Relaxed structures from a DFT study of interstitial H in amorphous InGaZnO4

They can include metastable forms and reference structures, such as a clean host or a free molecule. Learned potentials proposed many of the starting structures, and made any amorphous part.

A periodic cell (Ga24HIn24O96Zn24, charge +1), relaxed in HSE06:
169
Lattice="12.9591 0 0 0 12.9591 0 0 0 12.9591" pbc="T T T"
O 7.541 0.448 0.162
O 10.417 0.64 0.228
Zn 1.165 10.171 0.204
O 3.32 5.804 0.263
In 5.348 6.178 0.344
In 10.279 2.666 0.545
Zn 11.287 9.842 0.467
Zn 8.758 8.308 0.773
In 12.027 6.947 0.894
O 9.689 4.555 1.13
O 7.662 6.794 1.15
O 2.728 9.728 1.207
Zn 11.774 12.769 1.243
O 0.392 0.978 1.269
O 12.638 10.988 1.292
O 6.694 2.565 1.546
O 10.493 8.356 1.49
In 4.308 11.075 1.528
In 2.562 4.357 1.574
O 5.982 9.6 1.615
O 8.886 11.339 1.594
O 3.421 12.944 1.615
Ga 7.124 0.832 1.947
O 4.027 2.98 1.995
O 5.589 5.41 2.236
O 0.787 7.06 2.21
Ga 7.264 10.814 2.224
Zn 1.616 12.684 2.224
O 0.644 4.002 2.353
O 6.115 12.286 2.389
O 10.964 2.619 2.591
In 2.287 8.345 2.63
Ga 5.661 3.599 2.659
Ga 3.668 1.393 2.79
O 11.465 6.042 2.903
Ga 7.58 6.329 2.947
O 4.138 7.69 3.045
In 12.895 2.166 3.133
O 8.453 0.774 3.212
In 10.092 4.428 3.159
Ga 0.349 5.597 3.221
Ga 12.532 10.894 3.205
O 11.561 12.461 3.208
Zn 9.694 12.189 3.279
O 1.351 11.242 3.436
O 1.942 1.351 3.506
O 8.055 4.633 3.543
O 2.813 5.256 3.532
Zn 10.591 7.894 3.552
Ga 4.566 6.02 3.84
In 5.496 9.04 3.83
O 7.405 9.962 3.804
O 4.195 10.723 3.782
O 11.851 9.398 3.982
O 5.002 1.341 4.057
O 6.31 7.019 4.131
O 8.817 7.298 4.085
O 5.358 4.152 4.441
Zn 5.138 12.377 4.374
O 1.944 8.845 4.648
Ga 2.483 10.783 4.909
O 0.454 5.355 5.033
In 8.293 0.927 5.229
O 0.027 1.798 5.192
Zn 7.197 4.434 5.256
O 10.546 4.393 5.28
O 9.329 11.822 5.264
Ga 1.814 1.184 5.43
O 3.061 12.595 5.407
Ga 7.508 7.66 5.509
In 2.409 4.744 5.575
Zn 7.691 10.622 5.557
H 10.251 3.546 5.718
O 4.006 6.28 5.706
O 11.381 7.306 5.687
In 12.935 8.936 5.717
O 6.696 12.443 5.705
In 4.912 2.549 5.889
O 2.804 2.726 5.885
Ga 11.838 5.529 5.947
O 7.073 2.573 5.957
O 6.145 9.005 5.964
O 0.806 10.819 6.086
O 9.731 2.027 6.288
In 2.985 8.036 6.365
Zn 11.585 1.519 6.461
O 7.121 6.025 6.517
O 8.658 8.883 6.469
O 3.465 10.087 6.582
Ga 10.254 11.373 6.802
Ga 10.229 8.049 6.895
O 1.08 7.874 7.134
O 11.521 12.634 7.119
O 1.399 0.406 7.249
O 11.208 9.681 7.168
Ga 5.378 5.987 7.348
Ga 0.214 11.923 7.367
In 3.377 12.128 7.433
O 4.746 1.062 7.491
O 4.818 4.196 7.481
Ga 6.266 12.87 7.458
Zn 8.233 2.468 7.588
O 2.08 5.116 7.66
O 12.175 5.335 7.702
In 5.277 9.459 7.923
O 4.341 7.463 7.962
O 8.964 11.397 8.097
O 5.302 11.505 8.121
O 9.684 6.893 8.19
O 7.413 0.889 8.42
O 12.472 2.271 8.38
Zn 8.135 5.71 8.395
Zn 8.454 9.576 8.423
Ga 3.353 4.254 8.626
In 0.783 6.505 8.633
Zn 1.423 1.716 8.664
O 8.387 3.85 8.839
Ga 12.182 3.985 8.893
O 6.29 6.028 9.103
Zn 11.779 9.628 9.15
O 12.888 11.228 9.116
O 6.879 9.007 9.2
O 2.947 2.601 9.312
O 2.639 12.314 9.356
Zn 8.696 12.837 9.437
In 4.785 1.595 9.583
O 12.277 7.775 9.705
O 4.036 9.474 9.73
Zn 11.691 1.179 9.898
O 9.878 1.396 9.88
O 9.911 9.244 9.89
O 10.82 4.325 10.1
O 0.443 4.707 10.12
In 3.99 7.457 10.094
Ga 9.34 3.149 10.217
O 3.865 5.211 10.17
In 10.325 7.081 10.185
Ga 1.085 12.018 10.309
Zn 5.913 4.627 10.381
O 1.969 7.07 10.366
Zn 6.974 7.535 10.397
O 0.412 0.779 10.707
O 5.971 2.759 10.713
O 4.997 12.937 10.726
O 8.474 6.424 10.788
In 3.852 11.208 10.775
O 8.199 11.854 11.103
Ga 9.027 10.176 11.205
Zn 0.465 7.701 11.357
In 2.198 5.147 11.534
Ga 12.041 4.82 11.595
O 5.401 7.607 11.736
O 1.867 11.16 11.678
Zn 6.385 12.455 11.878
O 8.781 3.222 11.959
O 10.809 6.222 12.12
O 7.944 9.103 12.214
O 11.951 3.099 12.286
O 6.535 4.842 12.295
O 10.318 10.957 12.252
In 0.722 1.979 12.46
Zn 6.811 2.802 12.48
O 0.371 5.882 12.483
O 5.113 10.982 12.47
O 2.144 3.364 12.619
In 8.588 5.384 12.589
Zn 6.009 9.279 12.598
O 12.803 8.717 12.781
Ga 9.118 12.343 12.884

A periodic cell (Ga24HIn24O96Zn24, charge +1), relaxed in r2SCAN:
169
Lattice="12.9591 0 0 0 12.9591 0 0 0 12.9591" pbc="T T T"
Ga 9.128 12.35 0.025
O 10.465 0.625 0.141
Zn 1.204 10.181 0.18
O 7.58 0.598 0.251
O 3.348 5.716 0.288
In 5.396 6.04 0.359
In 10.327 2.638 0.54
Zn 11.301 9.79 0.548
Zn 8.745 8.221 0.79
In 12.023 6.915 0.939
O 0.444 0.935 1.123
O 7.641 6.694 1.141
O 2.782 9.666 1.148
Zn 11.829 12.711 1.105
O 9.436 4.356 1.238
O 12.669 10.967 1.279
O 10.461 8.315 1.531
In 2.531 4.263 1.574
In 4.368 10.996 1.584
O 3.499 12.88 1.577
O 6.723 2.549 1.729
O 6.124 9.565 1.705
O 8.896 11.566 1.773
O 4.032 2.907 1.986
Zn 1.648 12.626 2.047
Ga 7.175 0.822 2.115
O 0.791 6.987 2.228
O 5.635 5.33 2.278
O 0.624 3.929 2.371
Ga 7.355 10.805 2.383
O 6.17 12.274 2.493
O 10.946 2.49 2.572
In 2.269 8.323 2.613
Ga 3.698 1.304 2.772
Ga 5.601 3.537 2.768
O 11.427 5.934 2.871
In 12.892 2.018 3.034
Ga 7.584 6.235 2.976
O 4.142 7.666 3.013
O 11.696 12.569 3.131
Ga 0.311 5.525 3.233
Ga 12.563 10.92 3.225
In 10.1 4.275 3.285
O 1.415 11.224 3.324
O 8.443 0.981 3.435
O 1.957 1.289 3.441
Zn 9.832 12.561 3.393
O 2.858 5.165 3.545
Zn 10.588 7.847 3.598
O 8.083 4.593 3.725
Ga 4.561 6.012 3.839
O 4.222 10.686 3.788
In 5.499 8.991 3.907
O 11.884 9.376 3.914
O 7.384 9.984 3.987
O 5.002 1.33 4.097
O 6.303 6.959 4.138
O 8.775 7.31 4.057
Zn 5.169 12.329 4.437
O 5.309 4.119 4.523
O 1.95 8.858 4.63
Ga 2.463 10.779 4.856
O 0.5 5.447 5.049
O 12.932 1.657 5.108
Ga 1.743 1.026 5.324
O 10.855 4.041 5.308
O 9.482 11.956 5.261
O 3.082 12.575 5.334
Zn 7.145 4.434 5.388
In 8.079 1.105 5.452
Ga 7.499 7.655 5.526
In 2.406 4.779 5.608
O 11.272 7.225 5.555
Zn 8.089 10.663 5.593
O 4.003 6.31 5.711
In 12.885 8.913 5.727
O 6.7 12.406 5.779
In 4.758 2.522 5.912
Ga 11.813 5.478 5.896
O 0.663 10.905 5.891
O 2.584 2.655 6.035
O 5.988 8.774 6.049
Zn 11.432 2.3 6.117
O 6.915 2.659 6.241
In 3.02 8.096 6.351
O 8.675 8.896 6.46
O 7.1 6.043 6.564
O 3.399 10.161 6.573
O 9.783 1.355 6.651
Ga 10.269 8.007 6.901
Ga 10.073 12.444 6.919
O 1.128 7.915 7.132
O 1.419 0.323 7.209
Ga 5.33 6.067 7.324
O 11.422 9.384 7.278
O 4.78 4.247 7.427
Ga 0.228 11.812 7.372
In 3.324 12.113 7.426
O 4.657 0.998 7.475
Ga 6.196 12.805 7.523
O 2.076 5.088 7.703
O 12.163 5.509 7.685
O 11.643 12.67 7.776
Zn 1.466 2.175 7.858
O 12.465 2.521 8.028
O 4.277 7.495 8.012
In 5.364 9.432 8.004
O 8.934 11.547 8.065
O 9.628 6.916 8.217
Zn 6.894 2.738 8.279
O 5.241 11.477 8.263
O 7.371 0.842 8.433
H 9.72 1.622 8.444
Zn 8.076 5.782 8.407
Zn 8.651 9.656 8.383
In 0.829 6.57 8.641
Ga 3.409 4.272 8.683
O 8.334 3.907 8.761
Ga 12.188 4.121 8.838
O 6.224 6.115 9.143
Zn 11.938 9.554 9.134
O 0.338 10.969 9.066
Zn 11.877 1.003 9.23
O 2.695 2.667 9.228
O 7.054 9.092 9.217
O 9.923 1.534 9.42
O 2.818 12.507 9.453
Zn 8.482 12.77 9.542
In 4.285 1.392 9.641
O 5.74 2.837 9.838
O 12.306 7.708 9.822
O 9.986 9.299 9.92
O 4.168 9.46 9.853
O 10.812 4.438 10.049
Ga 9.359 3.276 10.091
O 0.43 4.729 10.13
O 3.874 5.199 10.238
In 10.325 7.081 10.194
In 4.047 7.426 10.16
Ga 1.18 12.078 10.279
Zn 5.88 4.638 10.4
O 2.006 7.082 10.412
Zn 7.034 7.614 10.419
O 0.203 0.662 10.636
O 8.461 6.385 10.794
In 3.94 11.218 10.862
O 4.979 0.091 11.001
Ga 9.044 10.155 11.246
O 8.197 11.874 11.216
Zn 0.523 7.708 11.425
Ga 12.051 4.846 11.588
In 2.18 5.121 11.553
O 1.934 11.24 11.707
O 8.854 3.13 11.841
O 5.48 7.529 11.808
Zn 6.39 12.495 12.077
O 10.758 6.16 12.207
O 7.966 9.025 12.21
In 0.663 1.932 12.259
O 11.942 3.148 12.285
O 6.537 4.59 12.272
O 10.254 10.904 12.403
O 0.374 5.885 12.506
O 5.229 10.935 12.549
O 2.117 3.294 12.575
In 8.637 5.352 12.594
Zn 6.052 9.197 12.697
Zn 7.127 2.753 12.789
O 12.828 8.703 12.845

A periodic cell (Ga24HIn24O96Zn24, charge +1), relaxed in HSE06:
169
Lattice="12.9591 0 0 0 12.9591 0 0 0 12.9591" pbc="T T T"
Ga 9.113 12.358 0.036
O 10.445 0.629 0.173
Zn 1.21 10.17 0.172
O 7.558 0.604 0.256
O 3.361 5.693 0.271
In 5.399 6.022 0.34
In 10.35 2.64 0.538
Zn 11.321 9.792 0.534
Zn 8.755 8.215 0.792
In 12.042 6.921 0.928
O 0.435 0.948 1.132
O 7.663 6.684 1.147
Zn 11.826 12.716 1.127
O 9.435 4.336 1.23
O 2.764 9.666 1.179
O 12.683 10.967 1.278
O 10.483 8.307 1.513
In 2.547 4.267 1.566
In 4.344 10.991 1.592
O 3.487 12.872 1.591
O 6.09 9.585 1.711
O 6.722 2.555 1.752
O 8.854 11.57 1.773
O 4.029 2.903 1.974
Ga 7.175 0.828 2.122
Zn 1.636 12.636 2.072
O 0.798 6.995 2.227
O 5.62 5.342 2.265
O 0.653 3.945 2.365
Ga 7.315 10.82 2.385
O 6.154 12.297 2.499
O 10.981 2.519 2.559
In 2.266 8.327 2.636
Ga 3.696 1.306 2.768
Ga 5.584 3.553 2.757
O 11.44 5.93 2.853
In 12.916 2.056 3.032
Ga 7.597 6.256 2.981
O 4.13 7.682 3.051
O 11.665 12.529 3.128
Ga 0.32 5.533 3.225
Ga 12.558 10.906 3.222
In 10.114 4.28 3.273
O 1.397 11.236 3.348
O 8.44 0.976 3.444
O 1.959 1.301 3.439
Zn 9.807 12.528 3.402
O 2.875 5.155 3.548
Zn 10.597 7.844 3.593
O 8.119 4.63 3.731
Ga 4.562 6.022 3.841
O 4.218 10.69 3.793
In 5.486 9 3.925
O 11.893 9.367 3.93
O 7.355 9.999 3.986
O 4.976 1.337 4.106
O 6.302 6.965 4.13
O 8.767 7.348 4.053
Zn 5.168 12.337 4.437
O 5.317 4.119 4.514
O 1.94 8.861 4.639
Ga 2.452 10.778 4.865
O 0.511 5.433 5.036
O 12.938 1.658 5.09
Ga 1.748 1.032 5.32
O 10.872 4.041 5.292
O 9.489 11.935 5.274
O 3.069 12.572 5.339
In 8.074 1.108 5.447
Zn 7.144 4.434 5.371
Ga 7.492 7.657 5.524
In 2.416 4.789 5.609
O 11.27 7.207 5.558
Zn 8.118 10.632 5.579
O 3.994 6.325 5.713
In 12.883 8.92 5.742
O 6.706 12.434 5.776
In 4.76 2.526 5.907
Ga 11.831 5.469 5.89
O 0.661 10.894 5.917
O 2.592 2.665 6.022
Zn 11.433 2.294 6.104
O 5.993 8.775 6.052
O 6.913 2.656 6.233
In 3.015 8.103 6.358
O 8.68 8.877 6.471
O 9.772 1.347 6.636
O 7.095 6.045 6.555
O 3.38 10.157 6.567
Ga 10.27 7.981 6.903
Ga 10.066 12.446 6.924
O 1.129 7.898 7.123
O 1.423 0.326 7.204
Ga 5.33 6.073 7.321
O 11.419 9.353 7.284
O 4.766 4.264 7.404
Ga 0.229 11.826 7.376
In 3.323 12.105 7.415
O 4.654 0.996 7.467
Ga 6.189 12.808 7.512
O 2.079 5.084 7.701
O 12.174 5.498 7.677
Zn 1.473 2.182 7.845
O 11.643 12.683 7.761
O 12.472 2.525 8.034
O 4.287 7.503 8.013
In 5.379 9.424 8.012
O 8.955 11.542 8.082
O 9.629 6.912 8.235
O 5.237 11.463 8.212
Zn 6.905 2.722 8.278
Zn 8.079 5.768 8.386
Zn 8.662 9.65 8.395
O 7.353 0.823 8.451
H 9.723 1.622 8.451
In 0.831 6.564 8.632
Ga 3.417 4.268 8.678
O 8.331 3.9 8.782
Ga 12.196 4.122 8.839
O 6.236 6.109 9.136
Zn 11.933 9.551 9.134
O 0.315 10.988 9.071
Zn 11.887 1.003 9.229
O 2.707 2.662 9.214
O 7.058 9.085 9.216
O 9.926 1.532 9.42
O 2.817 12.485 9.438
Zn 8.485 12.761 9.546
In 4.283 1.384 9.623
O 5.701 2.848 9.795
O 12.297 7.697 9.812
O 4.19 9.459 9.861
O 10.825 4.415 10.05
O 9.98 9.299 9.95
Ga 9.369 3.271 10.097
O 0.432 4.736 10.129
O 3.869 5.208 10.228
In 10.32 7.092 10.204
In 4.035 7.432 10.156
Ga 1.183 12.079 10.276
Zn 5.876 4.63 10.395
O 2.007 7.078 10.395
Zn 7.025 7.599 10.413
O 0.216 0.665 10.648
O 8.475 6.412 10.836
In 3.931 11.213 10.858
O 4.975 0.075 10.966
O 8.196 11.877 11.233
Ga 9.04 10.161 11.272
Zn 0.511 7.684 11.407
In 2.184 5.116 11.546
Ga 12.06 4.843 11.585
O 1.938 11.226 11.69
O 8.864 3.132 11.844
O 5.468 7.522 11.809
Zn 6.369 12.494 12.077
O 10.777 6.153 12.202
O 7.959 9.05 12.241
In 0.664 1.932 12.27
O 11.955 3.149 12.289
O 6.548 4.588 12.269
O 10.245 10.913 12.424
O 0.383 5.883 12.5
O 2.106 3.298 12.568
In 8.649 5.347 12.601
O 5.199 10.939 12.555
Zn 6.04 9.204 12.7
Zn 7.148 2.759 12.816
O 12.836 8.697 12.827

A periodic cell (Ga24HIn24O96Zn24, charge +1), relaxed in r2SCAN:
169
Lattice="12.9591 0 0 0 12.9591 0 0 0 12.9591" pbc="T T T"
O 7.619 0.474 0.149
O 10.48 0.587 0.161
Zn 1.197 10.163 0.189
O 3.309 5.732 0.256
In 5.347 6.102 0.346
In 10.244 2.604 0.516
Zn 11.299 9.781 0.55
Zn 8.787 8.185 0.764
In 12.028 6.894 0.922
O 0.485 0.913 1.084
O 7.645 6.698 1.132
O 2.789 9.66 1.143
Zn 11.87 12.704 1.1
O 9.553 4.421 1.208
O 12.666 10.942 1.304
O 6.639 2.538 1.474
In 2.507 4.266 1.538
O 10.485 8.297 1.536
In 4.378 10.988 1.593
O 3.495 12.863 1.577
O 6.143 9.545 1.718
O 8.974 11.47 1.739
Ga 7.142 0.841 1.925
O 3.974 2.89 1.971
Zn 1.651 12.601 2.067
O 5.593 5.332 2.227
O 0.805 7.003 2.212
Ga 7.385 10.809 2.339
O 0.622 3.912 2.377
O 6.197 12.27 2.394
O 10.947 2.456 2.547
Ga 5.593 3.523 2.628
In 2.28 8.337 2.634
Ga 3.665 1.292 2.777
O 11.464 5.946 2.886
In 12.888 1.981 3.047
Ga 7.631 6.251 2.952
O 4.151 7.675 3.065
O 11.767 12.612 3.128
O 8.459 0.981 3.222
In 10.158 4.266 3.248
Ga 0.36 5.531 3.22
Ga 12.579 10.926 3.257
O 1.444 11.179 3.335
Zn 9.872 12.576 3.302
O 1.937 1.236 3.472
O 2.838 5.203 3.51
Zn 10.639 7.798 3.602
O 8.128 4.596 3.676
Ga 4.576 5.977 3.823
O 4.265 10.714 3.813
In 5.531 8.987 3.924
O 11.89 9.378 3.943
O 5.053 1.306 4.012
O 7.348 10.095 4.001
O 6.326 6.903 4.123
O 8.775 7.366 4.051
O 5.338 4.083 4.423
Zn 5.308 12.315 4.363
O 1.99 8.863 4.661
Ga 2.496 10.805 4.891
O 0.513 5.437 5.037
O 12.946 1.71 5.144
O 9.777 11.745 5.113
In 8.012 1.324 5.167
O 10.844 4.005 5.295
Zn 7.133 4.478 5.313
Zn 8.694 10.255 5.262
Ga 1.755 1.112 5.412
O 3.078 12.61 5.4
In 2.402 4.731 5.561
O 11.291 7.181 5.554
Ga 7.478 7.57 5.556
O 4.049 6.21 5.739
In 12.91 8.91 5.745
O 6.755 12.672 5.679
In 4.815 2.475 5.828
O 2.738 2.68 5.904
Ga 11.826 5.426 5.87
O 0.689 10.905 5.91
O 5.972 8.676 6.034
Zn 11.405 2.261 6.148
O 6.923 2.738 6.226
In 3.056 8.051 6.346
O 9.657 1.304 6.436
O 8.718 8.77 6.483
O 7.117 5.987 6.587
O 3.453 10.147 6.609
Ga 10.007 12.443 6.78
Ga 10.318 7.897 6.955
O 1.156 7.897 7.134
O 1.414 0.346 7.275
O 11.416 9.334 7.268
Ga 0.19 11.855 7.344
Ga 5.354 6.031 7.361
In 3.406 12.14 7.439
Ga 6.327 12.861 7.431
O 4.804 1.082 7.572
O 4.925 4.139 7.598
O 2.118 5.103 7.657
O 12.173 5.455 7.66
O 11.57 12.694 7.676
H 8.279 1.29 7.832
In 5.362 9.461 7.949
O 4.302 7.476 8.011
O 8.847 11.643 7.995
O 12.35 2.465 8.086
O 9.678 6.792 8.235
O 5.383 11.529 8.162
Zn 6.646 2.974 8.331
Zn 8.609 9.745 8.325
O 7.509 1.015 8.383
Zn 1.229 1.827 8.5
Zn 8.12 5.696 8.478
Ga 3.359 4.229 8.645
In 0.813 6.529 8.618
O 8.289 3.814 8.816
Ga 12.097 4.093 8.842
O 6.248 6.085 9.142
Zn 11.929 9.547 9.12
O 0.263 11.018 9.051
Zn 11.625 0.95 9.235
O 7.048 9.076 9.156
O 2.743 2.628 9.301
O 2.849 12.485 9.447
Zn 8.717 12.814 9.594
In 4.351 1.392 9.723
O 12.296 7.699 9.794
O 9.961 9.286 9.841
O 4.138 9.496 9.784
O 9.9 1.352 9.858
Ga 9.343 3.095 10.113
O 10.745 4.368 10.068
O 0.392 4.696 10.102
In 4.009 7.459 10.133
O 3.846 5.183 10.191
In 10.314 7.076 10.211
Ga 1.178 12.084 10.234
O 5.893 2.733 10.255
O 0.344 0.807 10.403
Zn 5.809 4.68 10.424
O 1.985 7.067 10.39
Zn 7.022 7.615 10.377
O 8.442 6.402 10.797
In 3.898 11.183 10.901
O 5.003 0.011 10.999
O 8.194 11.784 11.142
Ga 9.05 10.104 11.206
Zn 0.493 7.687 11.403
In 2.157 5.112 11.521
Ga 12.005 4.812 11.581
O 1.878 11.255 11.695
O 5.446 7.56 11.763
O 8.757 3.157 11.875
Zn 6.438 12.354 12.009
In 0.636 1.935 12.235
O 10.752 6.171 12.18
O 7.981 9.004 12.209
O 11.909 3.124 12.304
O 6.48 4.691 12.26
O 10.293 10.865 12.331
Zn 6.86 2.723 12.385
O 2.104 3.289 12.541
O 0.35 5.856 12.481
O 5.208 10.875 12.55
In 8.59 5.303 12.577
Zn 6.078 9.168 12.714
O 12.83 8.695 12.826
Ga 9.17 12.29 12.942

A periodic cell (Ga24HIn24O96Zn24, charge +1), relaxed in HSE06:
169
Lattice="12.9591 0 0 0 12.9591 0 0 0 12.9591" pbc="T T T"
O 7.567 0.572 0.182
O 10.449 0.612 0.201
O 3.341 5.702 0.233
Zn 1.206 10.159 0.164
In 5.377 6.044 0.319
In 10.327 2.63 0.528
Zn 11.318 9.784 0.52
Zn 8.784 8.182 0.771
In 12.054 6.908 0.913
O 0.467 0.927 1.091
O 7.661 6.676 1.131
Zn 11.857 12.708 1.11
O 9.515 4.386 1.222
O 2.77 9.661 1.163
O 12.681 10.945 1.284
In 2.531 4.271 1.526
O 10.502 8.293 1.508
In 4.35 10.981 1.592
O 3.482 12.855 1.589
O 6.692 2.547 1.677
O 6.091 9.562 1.711
O 8.888 11.518 1.723
Ga 7.157 0.815 2.009
O 3.986 2.888 1.954
Zn 1.634 12.612 2.081
O 5.58 5.339 2.227
O 0.813 7.01 2.212
Ga 7.333 10.806 2.334
O 0.655 3.929 2.357
O 6.168 12.278 2.426
O 10.989 2.498 2.55
In 2.274 8.346 2.649
Ga 5.554 3.546 2.69
Ga 3.663 1.296 2.765
O 11.475 5.937 2.862
In 12.917 2.027 3.041
Ga 7.633 6.266 2.957
O 4.137 7.701 3.085
O 11.73 12.558 3.116
Ga 0.371 5.533 3.209
Ga 12.57 10.901 3.231
O 8.479 0.958 3.283
In 10.158 4.277 3.253
O 1.42 11.188 3.344
Zn 9.852 12.522 3.336
O 1.938 1.253 3.459
O 2.851 5.193 3.505
Zn 10.645 7.789 3.591
O 8.152 4.636 3.701
Ga 4.561 6.012 3.821
O 4.246 10.708 3.809
In 5.512 9 3.941
O 11.899 9.362 3.945
O 5.012 1.327 4.034
O 8.77 7.389 4.041
O 7.347 10.059 3.974
O 6.321 6.919 4.114
Zn 5.249 12.331 4.378
O 5.319 4.112 4.456
O 1.969 8.864 4.662
Ga 2.471 10.793 4.885
O 0.52 5.414 5.021
O 12.941 1.693 5.119
In 8.006 1.287 5.207
O 9.754 11.718 5.153
O 10.856 4.003 5.289
Zn 7.125 4.485 5.31
Zn 8.643 10.248 5.28
Ga 1.753 1.108 5.391
O 3.06 12.594 5.383
Ga 7.476 7.579 5.545
In 2.417 4.755 5.568
O 11.286 7.163 5.555
O 4.018 6.266 5.721
O 6.74 12.645 5.673
In 4.785 2.499 5.84
In 12.899 8.916 5.752
O 2.709 2.692 5.891
Ga 11.842 5.418 5.865
O 0.691 10.888 5.937
O 5.989 8.697 6.035
Zn 11.399 2.25 6.135
O 6.91 2.728 6.206
In 3.036 8.065 6.357
O 9.648 1.275 6.452
O 8.721 8.754 6.492
O 7.111 6.002 6.578
O 3.443 10.136 6.598
Ga 10.02 12.419 6.807
Ga 10.318 7.876 6.952
O 1.144 7.889 7.127
O 1.416 0.344 7.248
O 11.412 9.308 7.277
Ga 5.35 6.042 7.352
Ga 0.194 11.86 7.351
In 3.391 12.113 7.412
Ga 6.29 12.847 7.413
O 4.763 1.038 7.505
O 4.86 4.194 7.492
O 2.114 5.109 7.659
O 12.177 5.456 7.655
O 11.589 12.715 7.669
H 8.3 1.2 7.795
O 4.313 7.484 8.013
In 5.376 9.445 7.96
O 8.909 11.607 8.046
O 12.345 2.478 8.085
O 5.363 11.505 8.136
Zn 6.721 2.947 8.248
O 7.522 0.952 8.342
O 9.674 6.808 8.261
Zn 1.238 1.884 8.385
Zn 8.63 9.712 8.35
Zn 8.125 5.683 8.454
Ga 3.378 4.237 8.634
In 0.817 6.527 8.611
O 8.339 3.808 8.802
Ga 12.104 4.104 8.841
O 6.263 6.055 9.138
Zn 11.926 9.544 9.123
O 0.251 11.028 9.056
O 7.05 9.064 9.16
Zn 11.648 0.953 9.254
O 2.723 2.636 9.253
O 2.841 12.464 9.412
In 4.311 1.372 9.644
Zn 8.722 12.806 9.609
O 12.29 7.691 9.791
O 4.17 9.482 9.805
O 9.91 1.343 9.865
O 5.777 2.773 9.933
O 9.957 9.293 9.899
Ga 9.365 3.086 10.111
O 10.769 4.35 10.079
O 0.399 4.713 10.095
In 4.01 7.45 10.133
O 3.849 5.189 10.184
In 10.314 7.096 10.226
Ga 1.182 12.086 10.23
Zn 5.816 4.62 10.421
O 1.995 7.064 10.373
Zn 7.008 7.585 10.362
O 0.334 0.781 10.455
O 8.46 6.436 10.845
O 4.99 0.023 10.941
In 3.909 11.188 10.877
O 8.186 11.826 11.204
Ga 9.043 10.131 11.251
Zn 0.496 7.666 11.387
In 2.17 5.106 11.511
Ga 12.032 4.816 11.572
O 1.903 11.24 11.668
O 5.448 7.533 11.771
O 8.825 3.173 11.886
Zn 6.394 12.424 12.027
In 0.662 1.926 12.238
O 10.779 6.161 12.181
O 11.959 3.137 12.31
O 6.511 4.607 12.265
O 7.97 9.048 12.251
O 10.282 10.902 12.362
O 2.109 3.291 12.53
O 0.372 5.862 12.475
O 5.191 10.906 12.548
In 8.638 5.315 12.578
Zn 7.084 2.747 12.723
Zn 6.053 9.183 12.698
O 12.839 8.69 12.805
Ga 9.136 12.335 12.948
